Relaxed crystal structures

TiNb2 (I4/mmm), relaxed in r2SCAN:
{"group": "I4/mmm", "cell": {"a": 3.308, "c": 9.693}, "sites": [["Ti", "2a", 0, 0, 0], ["Nb", "4e", 0, 0, 0.3282]]}

Ti2NbN3 (P-3m1), relaxed in r2SCAN:
{"group": "P-3m1", "cell": {"a": 3.017, "c": 7.535}, "sites": [["Nb", "1a", 0, 0, 0], ["Ti", "2d", "1/3", "2/3", 0.3372], ["N", "1b", 0, 0, 0.5], ["N", "2d", "1/3", "2/3", 0.8199]]}

Ti2NbN3 (Immm), relaxed in r2SCAN:
{"group": "Immm", "cell": {"a": 3.027, "b": 9.138, "c": 4.3}, "sites": [["Nb", "2a", 0, 0, 0], ["Ti", "4g", 0, 0.3348, 0], ["N", "2c", 0.5, 0.5, 0], ["N", "4h", 0, 0.3251, 0.5]]}

Ti2Mo (P-3m1), relaxed in r2SCAN:
{"group": "P-3m1", "cell": {"a": 4.445, "c": 2.85}, "sites": [["Mo", "1a", 0, 0, 0], ["Ti", "2d", "1/3", "2/3", 0.2875]]}

TiNb2 (P-3m1), relaxed in r2SCAN:
{"group": "P-3m1", "cell": {"a": 4.633, "c": 2.854}, "sites": [["Ti", "1a", 0, 0, 0], ["Nb", "2d", "1/3", "2/3", 0.3697]]}

ZrTiNb4 (P-3m1), relaxed in r2SCAN:
{"group": "P-3m1", "cell": {"a": 4.674, "c": 5.908}, "sites": [["Ti", "1a", 0, 0, 0], ["Zr", "1b", 0, 0, 0.5], ["Nb", "2d", "1/3", "2/3", 0.1756], ["Nb", "2d", "1/3", "2/3", 0.6959]]}

TiNb2 (Fmmm), relaxed in r2SCAN:
{"group": "Fmmm", "cell": {"a": 3.317, "b": 4.491, "c": 14.292}, "sites": [["Ti", "4a", 0, 0, 0], ["Nb", "8i", 0, 0, 0.3349]]}

TiNb2 (Cmcm), relaxed in r2SCAN:
{"group": "Cmcm", "cell": {"a": 4.669, "b": 9.836, "c": 4.637}, "sites": [["Ti", "4c", 0, 0.0837, 0.25], ["Nb", "4c", 0, 0.4105, 0.25], ["Nb", "4c", 0, 0.7548, 0.25]]}

Ti3Nb2Mo (P3m1), relaxed in r2SCAN:
{"group": "P3m1", "cell": {"a": 4.53, "c": 5.724}, "sites": [["Ti", "1a", 0, 0, 0], ["Ti", "1a", 0, 0, 0.5081], ["Nb", "1b", "1/3", "2/3", 0.1587], ["Nb", "1c", "2/3", "1/3", 0.3021], ["Mo", "1b", "1/3", "2/3", 0.6666], ["Ti", "1c", "2/3", "1/3", 0.7928]]}

TiNb2CN2 (P-3m1), relaxed in r2SCAN:
{"group": "P-3m1", "cell": {"a": 3.094, "c": 7.613}, "sites": [["Ti", "1a", 0, 0, 0], ["Nb", "2d", "1/3", "2/3", 0.3342], ["C", "1b", 0, 0, 0.5], ["N", "2d", "1/3", "2/3", 0.8452]]}

Ti2NbN3 (P63/mmc), relaxed in r2SCAN:
{"group": "P6_3/mmc", "cell": {"a": 2.988, "c": 15.332}, "sites": [["Nb", "2b", 0, 0, 0.25], ["Ti", "4f", "1/3", "2/3", 0.077], ["N", "2a", 0, 0, 0], ["N", "4f", "1/3", "2/3", 0.839]]}

TiNb2 (P-3m1), relaxed in r2SCAN:
{"group": "P-3m1", "cell": {"a": 4.583, "c": 11.727}, "sites": [["Ti", "2d", "1/3", "2/3", 0.959], ["Ti", "2c", 0, 0, 0.1223], ["Nb", "2d", "1/3", "2/3", 0.2053], ["Nb", "2d", "1/3", "2/3", 0.4592], ["Nb", "2d", "1/3", "2/3", 0.7115], ["Nb", "2c", 0, 0, 0.3736]]}

TiNb2 (P-3m1), no spin, relaxed in r2SCAN:
{"group": "P-3m1", "cell": {"a": 4.569, "c": 11.732}, "sites": [["Ti", "2d", "1/3", "2/3", 0.9681], ["Ti", "2c", 0, 0, 0.1182], ["Nb", "2d", "1/3", "2/3", 0.2084], ["Nb", "2d", "1/3", "2/3", 0.4602], ["Nb", "2d", "1/3", "2/3", 0.7136], ["Nb", "2c", 0, 0, 0.3723]]}

TiNb2 (C2/m), relaxed in r2SCAN:
{"group": "C2/m", "cell": {"a": 9.867, "b": 4.615, "c": 5.81, "beta": 126.6}, "sites": [["Ti", "4i", 0.1699, 0, 0.2634], ["Nb", "4i", 0.4891, 0, 0.2342], ["Nb", "4i", 0.84, 0, 0.248]]}
